Relaxed structures from a DFT study of a Si dangling bond (backed by three O) near the interface of SiO2 on the polar faces of 4H-SiC

They can include metastable forms and reference structures, such as a clean host or a free molecule. Learned potentials proposed many of the starting structures, and made any amorphous part.

A reaction's end (C91H11NO63Si120), relaxed in r2SCAN:
286
Lattice="11.0972 0 0 -0.4268 11.089 0 -0.8096 0.6209 25.9901" pbc="T T T"
C 4.056 4.63 0.508
C 4.93 1.629 0.641
C 3.165 7.623 0.631
C 7.957 1.039 0.73
C 0.969 5.298 0.723
C 6.156 6.859 0.711
C 8.274 9.025 0.701
C 10.848 0.109 0.757
C 1.883 2.379 0.753
C 10.01 3.049 0.778
C 7.029 3.886 0.775
C 9.181 6.064 0.81
C 0.18 8.287 0.798
C 5.301 9.812 0.779
C 2.314 10.557 0.752
Si 3.623 2.893 1.231
Si 2.749 5.85 1.17
Si 6.593 2.171 1.344
Si 5.735 5.125 1.296
Si 4.873 8.083 1.334
Si 1.891 8.817 1.341
Si 7.03 10.319 1.266
Si 1.456 0.658 1.373
Si 0.602 3.576 1.377
Si 8.735 4.314 1.385
Si -0.228 6.583 1.43
Si 7.854 7.319 1.353
Si 9.981 9.498 1.373
Si 4.031 11.039 1.357
Si 9.63 1.362 1.488
C 2.748 5.841 3.123
C 6.592 2.148 3.231
C 3.618 2.895 3.158
C 5.726 5.108 3.194
C 7.875 7.317 3.233
C 4.875 8.07 3.216
C 1.902 8.804 3.229
C 7.031 10.31 3.187
C 4.032 11.034 3.236
C 1.466 0.666 3.254
C 9.599 1.386 3.323
C 0.616 3.607 3.256
C 8.733 4.354 3.258
C -0.223 6.57 3.284
C 9.998 9.519 3.254
Si 5.307 3.384 3.839
Si 2.338 4.123 3.817
Si 4.446 6.339 3.821
Si 1.494 7.07 3.848
Si 6.59 8.569 3.834
Si 6.168 0.427 3.856
Si 3.182 1.176 3.852
Si 0.208 1.893 3.915
Si 8.296 2.63 3.885
Si 10.443 4.842 3.887
Si 7.436 5.592 3.852
Si 9.581 7.803 3.885
Si 3.604 9.305 3.862
Si 0.616 10.025 3.876
Si 8.724 10.749 3.893
C 6.168 0.416 5.75
C 5.311 3.379 5.74
C 2.341 4.124 5.729
C 7.441 5.595 5.743
C 4.452 6.342 5.725
C 1.492 7.073 5.744
C 6.588 8.565 5.733
C 3.182 1.172 5.755
C 0.199 1.896 5.789
C 8.295 2.631 5.766
C 10.441 4.849 5.766
C 9.584 7.807 5.767
C 3.605 9.303 5.756
C 0.62 10.029 5.771
C 8.722 10.754 5.774
Si 1.479 0.668 6.401
Si 9.577 1.395 6.384
Si 6.584 2.137 6.375
Si 3.611 2.892 6.383
Si 0.638 3.628 6.378
Si 8.727 4.36 6.37
Si 5.728 5.11 6.358
Si 2.761 5.843 6.38
Si -0.218 6.578 6.37
Si 7.863 7.327 6.361
Si 4.883 8.067 6.369
Si 1.905 8.798 6.387
Si 10.009 9.532 6.397
Si 7.014 10.277 6.393
Si 4.035 11.026 6.387
C 8.73 4.36 8.247
C 5.725 5.114 8.242
C -0.214 6.584 8.246
C 7.861 7.335 8.237
C 1.478 0.672 8.29
C 9.576 1.394 8.256
C 6.581 2.129 8.258
C 3.612 2.888 8.282
C 0.643 3.63 8.257
C 2.758 5.844 8.278
C 4.885 8.066 8.264
C 1.905 8.799 8.278
C 10.01 9.538 8.281
C 7.013 10.282 8.284
C 4.033 11.023 8.284
Si 6.992 3.861 8.837
Si 9.161 6.117 8.829
Si 7.874 0.92 8.915
Si 4.881 1.655 8.937
Si 1.908 2.404 8.924
Si 10.038 3.109 8.852
Si 4.032 4.611 8.917
Si 1.051 5.349 8.912
Si 6.163 6.834 8.889
Si 3.187 7.569 8.916
Si 0.197 8.303 8.903
Si 8.295 9.049 8.905
Si 5.308 9.787 8.921
Si 2.33 10.525 8.916
Si -0.665 11.269 8.909
C 10.05 3.099 10.714
C 6.985 3.853 10.687
C 9.161 6.123 10.678
C 7.878 0.926 10.825
C 1.906 2.413 10.831
C 4.036 4.613 10.824
C 1.05 5.346 10.822
C 6.165 6.834 10.785
C 3.191 7.572 10.822
C 0.192 8.299 10.794
C 8.295 9.049 10.8
C 5.308 9.788 10.825
C 2.325 10.528 10.804
C -0.669 11.278 10.802
C 4.879 1.655 10.865
Si 8.731 4.359 11.108
Si 1.471 0.679 11.415
Si 6.606 2.168 11.449
Si 5.771 5.096 11.391
Si -0.259 6.565 11.404
Si 7.881 7.303 11.394
Si 1.895 8.803 11.424
Si 10.012 9.547 11.403
Si 7.019 10.284 11.445
Si 9.586 1.429 11.457
Si 3.599 2.905 11.5
Si 0.603 3.626 11.461
Si 2.763 5.848 11.458
Si 4.901 8.065 11.465
Si 4.02 11.003 11.48
C 8.739 4.344 12.832
C 1.475 0.682 13.273
C 5.814 5.084 13.27
C -0.286 6.539 13.307
C 7.9 7.275 13.29
C 1.877 8.802 13.3
C 10.015 9.564 13.274
C 7.018 10.285 13.335
C 9.583 1.457 13.438
C 6.62 2.182 13.377
C 0.564 3.63 13.417
C 2.782 5.864 13.363
C 4.918 8.06 13.407
C 4.018 10.986 13.4
C 3.58 2.924 13.462
Si 7.634 5.442 13.806
Si 8.353 2.884 13.888
Si 10.194 4.798 13.862
Si 4.553 6.304 13.922
Si 1.42 7.078 13.905
Si 9.595 7.82 13.858
Si 0.617 10.05 13.896
Si 8.727 10.783 13.939
Si 6.165 0.438 13.962
Si 3.162 1.152 13.968
Si 0.225 1.879 14.002
Si 5.346 3.414 13.957
Si 2.247 4.201 14.048
Si 6.661 8.53 13.971
Si 3.557 9.223 14.036
C 8.715 4.411 15.158
H 1.261 7.152 15.353
O 4.798 6.17 15.55
O 9.537 7.955 15.489
O 0.673 10.22 15.543
O 6.036 0.479 15.575
O 2.959 1.037 15.602
O 5.506 3.616 15.59
O 6.989 8.565 15.604
O 8.73 10.528 15.573
O 0.429 1.666 15.665
O 1.997 4.49 15.666
O 3.336 8.958 15.655
Si 8.485 9.016 16.142
Si 1.534 0.553 16.233
H 8.693 4.451 16.244
Si 5.195 4.914 16.506
Si 6.24 0.745 17.139
H 10.388 1.746 17.099
Si 2.413 5.146 17.099
O 2.469 6.761 17.091
Si 3.092 8.261 17.117
O 7.432 1.82 17.313
O 3.893 4.572 17.401
O 6.307 5.279 17.614
O 8.767 8.96 17.708
O 4.89 1.353 17.818
O 4.556 8.214 17.789
O 6.188 10.385 17.775
O 1.225 11.511 17.834
O 9.995 1.519 17.954
O 2.09 9.111 18.062
O 1.507 4.612 18.328
Si 8.595 2.161 18.387
O 8.733 3.78 18.527
Si 5.619 9.107 18.595
O 8.956 6.486 18.704
Si 8.402 7.992 18.944
Si 1.485 10.328 18.942
O 6.786 8.08 19.057
Si 4.555 2.213 19.159
O 2.997 2.631 19.243
Si 5.889 5.021 19.201
O 5.543 3.452 19.339
Si 8.7 5.084 19.49
Si 1.886 3.723 19.645
H 4.8 5.876 19.641
O 0.071 10.02 19.654
O 8.142 1.454 19.775
O 4.933 9.718 19.901
O 7.212 5.244 20.117
O 0.525 3.019 20.179
O 2.516 10.666 20.168
O 9.056 8.589 20.282
O 4.9 1.251 20.404
O 9.787 4.879 20.661
Si 4.061 10.809 20.675
Si -0.999 9.698 20.82
O 2.445 4.65 20.879
H 5.556 7.518 21.008
Si 8.668 1.171 21.273
Si -0.512 3.612 21.29
O 9.253 10.991 21.305
N 4.713 7.35 21.542
O 9.529 2.477 21.718
O 1.046 6.703 21.751
H 4.912 6.553 22.134
O -0.228 9.036 22.083
O 7.353 0.932 22.213
Si 1.664 5.26 22.168
H 4.598 8.15 22.15
O 4.541 10.628 22.22
O 0.421 4.225 22.489
Si 0.195 7.641 22.756
Si 5.626 11.515 23.064
O 9.962 6.804 23.203
O 2.536 5.514 23.512
O 5.207 1.556 23.819
O 8.831 4.462 24.094
O 1.143 7.912 24.051
O 4.114 3.699 24.225
O 9.758 2.03 24.312
O 5.076 5.986 24.334
O 3.938 8.189 24.303
O 6.676 8.242 24.291
O 2.383 10.114 24.332
O 8.709 10.371 24.332
O 6.163 10.65 24.307
O -0.003 11.239 24.328
O 2.616 1.584 24.364
Si 9.591 5.879 24.468
Si 3.67 5.17 24.619
Si 4.073 2.2 24.746
Si 5.324 7.51 24.842
Si 2.433 8.561 24.776
Si 7.317 9.669 24.839
Si 1.496 11.319 24.9
Si 9.63 11.625 24.883
Si 8.794 3.123 25.04
O 7.437 2.144 25.32
O -0.093 5.662 25.282
O 8.548 6.763 25.352
H 0.993 3.011 25.648
H 6.25 4.495 25.671
H -0.648 8.862 25.693
H 4.458 10.442 25.676

A reaction's end (C91H11NO63Si120), relaxed in r2SCAN:
286
Lattice="11.0972 0 0 -0.4268 11.089 0 -0.8096 0.6209 25.9901" pbc="T T T"
C 4.052 4.637 0.5
C 4.93 1.634 0.638
C 3.162 7.626 0.621
C 7.955 1.042 0.729
C 0.963 5.301 0.719
C 6.15 6.863 0.694
C 8.269 9.028 0.692
C 2.312 10.562 0.748
C 10.845 0.113 0.752
C 1.881 2.382 0.75
C 10.008 3.052 0.776
C 7.026 3.891 0.77
C 9.176 6.069 0.806
C 0.177 8.29 0.794
C 5.298 9.815 0.774
Si 3.62 2.896 1.228
Si 2.744 5.856 1.167
Si 6.592 2.176 1.344
Si 5.732 5.13 1.291
Si 7.848 7.323 1.346
Si 4.869 8.086 1.329
Si 1.889 8.82 1.337
Si 7.027 10.322 1.265
Si 1.453 0.662 1.372
Si 0.6 3.579 1.376
Si 8.732 4.319 1.384
Si -0.232 6.586 1.428
Si 9.977 9.501 1.369
Si 4.028 11.042 1.355
Si 9.628 1.365 1.487
C 2.746 5.843 3.119
C 6.59 2.151 3.229
C 3.617 2.898 3.155
C 5.724 5.111 3.189
C 7.871 7.319 3.227
C 4.874 8.072 3.211
C 1.901 8.806 3.224
C 7.03 10.312 3.184
C 4.031 11.036 3.233
C 1.464 0.668 3.252
C 9.598 1.388 3.322
C 0.615 3.609 3.254
C 8.732 4.356 3.255
C -0.225 6.572 3.28
C 9.996 9.521 3.25
Si 5.306 3.386 3.839
Si 2.337 4.125 3.817
Si 4.444 6.341 3.82
Si 1.493 7.072 3.847
Si 6.588 8.571 3.833
Si 6.167 0.429 3.856
Si 3.181 1.178 3.852
Si 0.207 1.895 3.915
Si 8.295 2.632 3.886
Si 10.442 4.844 3.887
Si 7.435 5.594 3.85
Si 9.578 7.804 3.883
Si 3.602 9.307 3.861
Si 0.615 10.026 3.875
Si 8.723 10.751 3.893
C 6.168 0.417 5.749
C 5.311 3.38 5.739
C 2.342 4.125 5.729
C 7.44 5.595 5.741
C 4.452 6.342 5.724
C 1.492 7.073 5.742
C 6.588 8.565 5.732
C 3.183 1.173 5.754
C 0.199 1.897 5.789
C 8.295 2.631 5.765
C 10.441 4.849 5.765
C 9.583 7.807 5.765
C 3.606 9.303 5.755
C 0.62 10.029 5.769
C 8.722 10.754 5.773
Si 1.48 0.668 6.402
Si 9.578 1.395 6.385
Si 6.584 2.137 6.377
Si 3.611 2.892 6.386
Si 0.639 3.628 6.381
Si 8.726 4.36 6.372
Si 5.728 5.11 6.361
Si 2.761 5.843 6.382
Si -0.217 6.578 6.371
Si 7.863 7.327 6.363
Si 4.883 8.066 6.371
Si 1.906 8.797 6.388
Si 10.009 9.531 6.397
Si 7.014 10.277 6.394
Si 4.036 11.026 6.389
C 8.731 4.358 8.248
C 5.727 5.112 8.244
C -0.212 6.582 8.247
C 7.863 7.332 8.238
C 1.48 0.671 8.29
C 9.577 1.392 8.257
C 6.582 2.128 8.259
C 3.614 2.887 8.285
C 0.645 3.629 8.258
C 2.76 5.842 8.28
C 4.887 8.064 8.265
C 1.908 8.797 8.278
C 10.012 9.536 8.28
C 7.015 10.28 8.285
C 4.035 11.021 8.286
Si 6.993 3.859 8.843
Si 9.163 6.115 8.832
Si 7.875 0.919 8.919
Si 4.883 1.653 8.943
Si 1.912 2.402 8.929
Si 10.04 3.108 8.854
Si 4.035 4.609 8.924
Si 1.055 5.347 8.916
Si 6.165 6.831 8.894
Si 3.19 7.566 8.921
Si 0.199 8.301 8.905
Si 8.298 9.046 8.906
Si 5.309 9.784 8.925
Si 2.332 10.523 8.918
Si -0.663 11.267 8.911
C 10.053 3.096 10.714
C 6.986 3.849 10.694
C 9.165 6.12 10.68
C 7.88 0.923 10.828
C 1.911 2.41 10.835
C 4.041 4.61 10.832
C 1.056 5.344 10.826
C 6.169 6.829 10.792
C 3.196 7.567 10.828
C 0.196 8.295 10.794
C 8.299 9.045 10.799
C 5.311 9.782 10.829
C 2.328 10.524 10.805
C -0.666 11.275 10.801
C 4.882 1.651 10.872
Si 8.734 4.355 11.112
Si 1.475 0.676 11.416
Si 5.773 5.092 11.406
Si -0.254 6.561 11.408
Si 7.885 7.299 11.399
Si 1.899 8.799 11.428
Si 10.016 9.543 11.403
Si 7.023 10.278 11.444
Si 9.589 1.427 11.459
Si 6.607 2.165 11.463
Si 3.606 2.903 11.513
Si 0.606 3.622 11.464
Si 2.769 5.845 11.471
Si 4.904 8.058 11.477
Si 4.023 10.997 11.483
C 8.742 4.339 12.836
C 1.48 0.677 13.273
C 5.821 5.079 13.286
C -0.281 6.534 13.31
C 7.905 7.271 13.295
C 1.882 8.795 13.302
C 10.02 9.559 13.272
C 7.026 10.277 13.329
C 9.588 1.454 13.435
C 6.622 2.175 13.397
C 0.568 3.625 13.415
C 2.791 5.859 13.379
C 4.924 8.05 13.421
C 4.021 10.978 13.402
C 3.589 2.922 13.479
Si 7.64 5.437 13.814
Si 8.359 2.879 13.895
Si 10.199 4.792 13.865
Si 1.425 7.072 13.913
Si 9.6 7.816 13.861
Si 0.622 10.045 13.896
Si 8.732 10.78 13.934
Si 6.172 0.421 13.963
Si 3.168 1.147 13.97
Si 0.229 1.874 14.002
Si 5.357 3.416 13.999
Si 4.567 6.293 13.963
Si 6.667 8.527 13.975
Si 3.561 9.213 14.043
Si 2.248 4.195 14.057
C 8.724 4.408 15.16
H 1.26 7.154 15.359
O 9.544 7.958 15.491
O 0.674 10.211 15.543
O 6.053 0.388 15.576
O 2.962 1.025 15.601
O 5.543 3.629 15.624
O 4.82 6.152 15.588
O 6.997 8.572 15.607
O 8.738 10.532 15.567
O 0.433 1.658 15.664
O 1.964 4.483 15.667
O 3.33 8.937 15.66
Si 8.493 9.023 16.14
Si 1.537 0.545 16.23
H 8.7 4.448 16.245
Si 5.231 4.911 16.592
Si 6.218 0.699 17.136
H 10.384 1.696 17.095
Si 2.41 5.119 17.1
O 2.457 6.737 17.107
Si 3.09 8.235 17.119
O 7.414 1.771 17.295
O 3.872 4.527 17.392
O 4.846 1.326 17.746
O 6.279 5.276 17.739
O 8.769 8.986 17.707
O 4.55 8.185 17.793
O 1.232 11.505 17.832
O 9.977 1.464 17.942
O 6.133 10.372 17.859
O 2.09 9.094 18.066
Si 8.582 2.141 18.349
O 1.504 4.568 18.332
O 8.761 3.758 18.438
O 9.011 6.49 18.614
Si 5.609 9.047 18.637
Si 8.419 7.974 18.914
Si 1.49 10.32 18.937
Si 4.576 2.174 19.104
O 6.809 8.05 19.052
O 5.564 3.405 19.24
O 3.027 2.605 19.296
Si 5.846 5.008 19.424
Si 8.747 5.077 19.379
H 4.789 6.024 19.497
Si 1.888 3.682 19.642
O 0.078 10.022 19.655
O 8.126 1.474 19.758
O 4.892 9.558 19.982
O 7.321 5.252 20.093
O 0.555 2.948 20.199
O 2.526 10.657 20.161
O 4.977 1.169 20.308
O 9.081 8.552 20.262
O 9.859 4.854 20.538
Si 4.077 10.759 20.664
Si 10.088 9.689 20.801
O 2.411 4.644 20.888
Si 8.653 1.169 21.246
Si -0.519 3.591 21.247
O 9.224 10.978 21.273
N 5.327 4.676 21.44
H 4.343 4.45 21.543
O 9.508 2.48 21.699
H 5.862 3.904 21.825
O 1.035 6.711 21.751
H 5.518 5.479 22.029
O -0.244 9.046 22.083
O 7.342 0.948 22.2
Si 1.608 5.253 22.172
O 4.523 10.657 22.224
O 0.371 4.223 22.476
Si 0.177 7.653 22.754
Si 5.62 11.525 23.057
O 9.951 6.803 23.196
O 2.517 5.498 23.495
O 5.217 1.592 23.8
O 1.13 7.917 24.046
O 8.811 4.468 24.094
O 4.106 3.709 24.223
O 9.754 2.038 24.306
O 5.061 6 24.295
O 3.921 8.183 24.263
O 6.66 8.256 24.269
O 2.376 10.118 24.325
O 8.703 10.38 24.324
O 6.157 10.669 24.305
O -0.006 11.25 24.323
O 2.623 1.586 24.357
Si 9.579 5.882 24.465
Si 3.656 5.181 24.612
Si 4.075 2.206 24.745
Si 5.307 7.524 24.822
Si 2.427 8.565 24.763
Si 7.309 9.678 24.83
Si 1.493 11.325 24.896
Si 9.625 11.633 24.878
Si 8.79 3.127 25.04
O 7.435 2.148 25.319
O -0.104 5.666 25.277
O 8.537 6.771 25.346
H 0.988 3.014 25.645
H 6.249 4.498 25.666
H -0.651 8.865 25.688
H 4.455 10.446 25.672

A reaction's end (C91H11NO63Si120), relaxed in r2SCAN:
286
Lattice="11.0972 0 0 -0.4268 11.089 0 -0.8096 0.6209 25.9901" pbc="T T T"
C 4.055 4.632 0.501
C 4.928 1.631 0.639
C 3.162 7.623 0.622
C 7.954 1.038 0.73
C 0.963 5.299 0.72
C 6.153 6.859 0.698
C 8.27 9.024 0.695
C 2.311 10.558 0.749
C 10.844 0.11 0.755
C 1.88 2.38 0.751
C 10.006 3.049 0.777
C 7.027 3.888 0.772
C 9.175 6.065 0.816
C 0.177 8.287 0.795
C 5.297 9.813 0.775
Si 3.621 2.894 1.227
Si 2.746 5.85 1.164
Si 6.59 2.172 1.343
Si 5.733 5.127 1.291
Si 4.871 8.083 1.327
Si 1.889 8.817 1.337
Si 7.027 10.319 1.264
Si 1.453 0.659 1.371
Si 0.599 3.576 1.375
Si 8.731 4.314 1.387
Si -0.232 6.584 1.43
Si 7.848 7.32 1.351
Si 9.977 9.498 1.37
Si 4.028 11.04 1.354
Si 9.627 1.363 1.488
C 2.746 5.841 3.119
C 6.59 2.15 3.23
C 3.616 2.896 3.156
C 5.724 5.11 3.19
C 7.871 7.319 3.232
C 4.873 8.071 3.211
C 1.9 8.804 3.225
C 7.029 10.31 3.185
C 4.03 11.034 3.234
C 1.464 0.667 3.252
C 9.597 1.387 3.323
C 0.614 3.608 3.254
C 8.731 4.354 3.259
C -0.226 6.571 3.283
C 9.995 9.52 3.252
Si 5.305 3.385 3.838
Si 2.336 4.124 3.815
Si 4.444 6.34 3.819
Si 1.493 7.071 3.846
Si 6.587 8.57 3.833
Si 6.167 0.428 3.855
Si 3.18 1.177 3.85
Si 0.206 1.894 3.914
Si 8.294 2.631 3.885
Si 10.441 4.843 3.887
Si 7.434 5.593 3.851
Si 9.578 7.804 3.884
Si 3.602 9.306 3.859
Si 0.615 10.025 3.874
Si 8.722 10.75 3.892
C 6.167 0.417 5.749
C 5.31 3.381 5.739
C 2.341 4.125 5.729
C 7.439 5.596 5.742
C 4.451 6.343 5.724
C 1.491 7.073 5.743
C 6.587 8.566 5.732
C 3.182 1.173 5.754
C 0.198 1.897 5.789
C 8.294 2.631 5.766
C 10.441 4.849 5.766
C 9.582 7.808 5.766
C 3.605 9.304 5.755
C 0.619 10.03 5.769
C 8.722 10.755 5.774
Si 1.479 0.669 6.4
Si 9.577 1.396 6.384
Si 6.583 2.138 6.376
Si 3.611 2.893 6.383
Si 0.638 3.629 6.379
Si 8.725 4.361 6.371
Si 5.727 5.111 6.359
Si 2.76 5.844 6.38
Si -0.218 6.578 6.37
Si 7.862 7.328 6.361
Si 4.882 8.067 6.369
Si 1.905 8.798 6.387
Si 10.008 9.533 6.396
Si 7.013 10.278 6.393
Si 4.035 11.027 6.387
C 8.73 4.361 8.248
C 5.726 5.115 8.243
C -0.213 6.584 8.246
C 7.862 7.335 8.237
C 1.479 0.674 8.29
C 9.577 1.395 8.256
C 6.581 2.13 8.259
C 3.613 2.889 8.284
C 0.644 3.631 8.258
C 2.759 5.845 8.278
C 4.886 8.067 8.264
C 1.907 8.8 8.277
C 10.011 9.539 8.28
C 7.014 10.283 8.285
C 4.034 11.024 8.285
Si 6.992 3.862 8.84
Si 9.162 6.118 8.829
Si 7.874 0.921 8.916
Si 4.882 1.656 8.94
Si 1.91 2.405 8.926
Si 10.039 3.11 8.852
Si 4.034 4.612 8.92
Si 1.053 5.35 8.913
Si 6.164 6.834 8.891
Si 3.189 7.569 8.918
Si 0.197 8.304 8.902
Si 8.296 9.05 8.905
Si 5.308 9.787 8.923
Si 2.331 10.526 8.916
Si -0.664 11.27 8.909
C 10.052 3.1 10.714
C 6.986 3.854 10.691
C 9.163 6.125 10.679
C 7.879 0.927 10.827
C 1.91 2.414 10.833
C 4.039 4.614 10.829
C 1.054 5.348 10.824
C 6.167 6.834 10.789
C 3.194 7.572 10.825
C 0.194 8.3 10.791
C 8.296 9.05 10.8
C 5.31 9.788 10.828
C 2.328 10.528 10.804
C -0.666 11.279 10.801
C 4.881 1.656 10.87
Si 8.733 4.36 11.11
Si 1.474 0.68 11.414
Si 5.772 5.098 11.399
Si -0.256 6.566 11.404
Si 7.883 7.304 11.396
Si 1.896 8.803 11.422
Si 10.015 9.548 11.4
Si 7.021 10.284 11.446
Si 9.589 1.431 11.457
Si 6.607 2.17 11.456
Si 3.603 2.907 11.508
Si 0.606 3.627 11.463
Si 2.767 5.849 11.465
Si 4.903 8.064 11.472
Si 4.023 11.003 11.481
C 8.742 4.345 12.834
C 1.48 0.683 13.272
C 5.818 5.086 13.28
C -0.281 6.539 13.307
C 7.903 7.277 13.294
C 1.878 8.801 13.294
C 10.018 9.565 13.269
C 7.023 10.286 13.336
C 9.588 1.46 13.435
C 6.623 2.183 13.387
C 0.567 3.631 13.417
C 2.787 5.865 13.374
C 4.923 8.059 13.418
C 4.022 10.985 13.402
C 3.587 2.928 13.476
Si 7.639 5.444 13.81
Si 8.358 2.885 13.891
Si 10.198 4.799 13.863
Si 4.56 6.301 13.944
Si 1.423 7.08 13.909
Si 9.6 7.821 13.855
Si 0.62 10.05 13.891
Si 8.733 10.786 13.934
Si 6.17 0.436 13.967
Si 3.168 1.152 13.969
Si 0.229 1.879 14.001
Si 5.356 3.419 13.978
Si 6.666 8.534 13.977
Si 3.555 9.221 14.033
Si 2.246 4.202 14.057
C 8.722 4.414 15.158
H 1.261 7.158 15.357
O 9.548 7.958 15.485
O 0.671 10.216 15.538
O 6.048 0.455 15.584
O 2.966 1.028 15.602
O 5.542 3.63 15.608
O 4.805 6.159 15.574
O 7.002 8.578 15.61
O 3.304 8.945 15.643
O 8.743 10.537 15.568
O 0.438 1.664 15.663
O 1.974 4.492 15.672
Si 8.503 9.025 16.137
Si 1.539 0.546 16.226
H 8.702 4.453 16.244
Si 5.197 4.909 16.55
Si 6.244 0.779 17.139
H 10.409 1.71 17.094
Si 2.41 5.127 17.11
O 2.483 6.743 17.109
Si 3.096 8.25 17.11
O 7.46 1.83 17.287
O 3.876 4.52 17.396
O 6.267 5.283 17.695
O 4.577 8.261 17.731
O 8.794 8.978 17.702
O 4.907 1.46 17.77
O 6.159 10.444 17.849
O 1.235 11.501 17.827
O 10.014 1.483 17.949
O 2.091 9.09 18.068
O 1.505 4.582 18.343
Si 8.622 2.155 18.365
O 8.79 3.772 18.486
Si 5.628 9.104 18.595
O 8.992 6.487 18.667
Si 8.424 7.989 18.921
Si 1.493 10.32 18.935
O 6.809 8.077 19.014
Si 4.564 2.228 19.162
O 2.991 2.592 19.289
Si 5.902 5.059 19.309
O 5.47 3.51 19.437
Si 8.755 5.077 19.448
Si 1.864 3.676 19.654
O 0.083 10.02 19.656
O 8.144 1.463 19.754
N 4.745 6.088 19.951
O 4.92 9.596 19.951
O 7.297 5.219 20.118
O 2.535 10.661 20.149
O 0.519 2.957 20.198
O 4.971 1.184 20.32
O 9.068 8.575 20.269
H 3.914 5.703 20.37
H 5.039 6.934 20.408
O 9.849 4.868 20.617
Si 4.083 10.769 20.659
Si -0.999 9.694 20.81
O 2.39 4.621 20.904
Si 8.651 1.161 21.255
Si -0.527 3.581 21.287
H 3.026 8.035 21.322
O 9.244 10.985 21.285
O 9.493 2.474 21.716
O 0.995 6.658 21.764
H 3.496 8.2 21.871
O -0.228 9.029 22.075
O 7.341 0.919 22.195
Si 1.605 5.219 22.204
O 4.528 10.644 22.215
O 0.381 4.175 22.517
Si 0.174 7.636 22.762
Si 5.618 11.515 23.059
O 9.935 6.814 23.212
O 2.509 5.495 23.517
O 5.208 1.561 23.818
O 1.14 7.907 24.04
O 8.816 4.463 24.096
O 4.113 3.7 24.221
O 9.754 2.033 24.31
O 5.064 5.995 24.302
O 3.934 8.192 24.28
O 6.669 8.247 24.273
O 2.374 10.114 24.325
O 8.705 10.373 24.328
O 6.159 10.656 24.304
O -0.008 11.243 24.324
O 2.615 1.585 24.361
Si 9.57 5.881 24.473
Si 3.671 5.172 24.608
Si 4.072 2.201 24.743
Si 5.316 7.512 24.824
Si 2.431 8.561 24.765
Si 7.312 9.669 24.832
Si 1.491 11.321 24.897
Si 9.625 11.628 24.88
Si 8.787 3.123 25.04
O 7.434 2.142 25.321
O -0.109 5.668 25.279
O 8.528 6.764 25.357
H 0.989 3.012 25.646
H 6.249 4.497 25.667
H -0.652 8.861 25.69
H 4.456 10.444 25.672
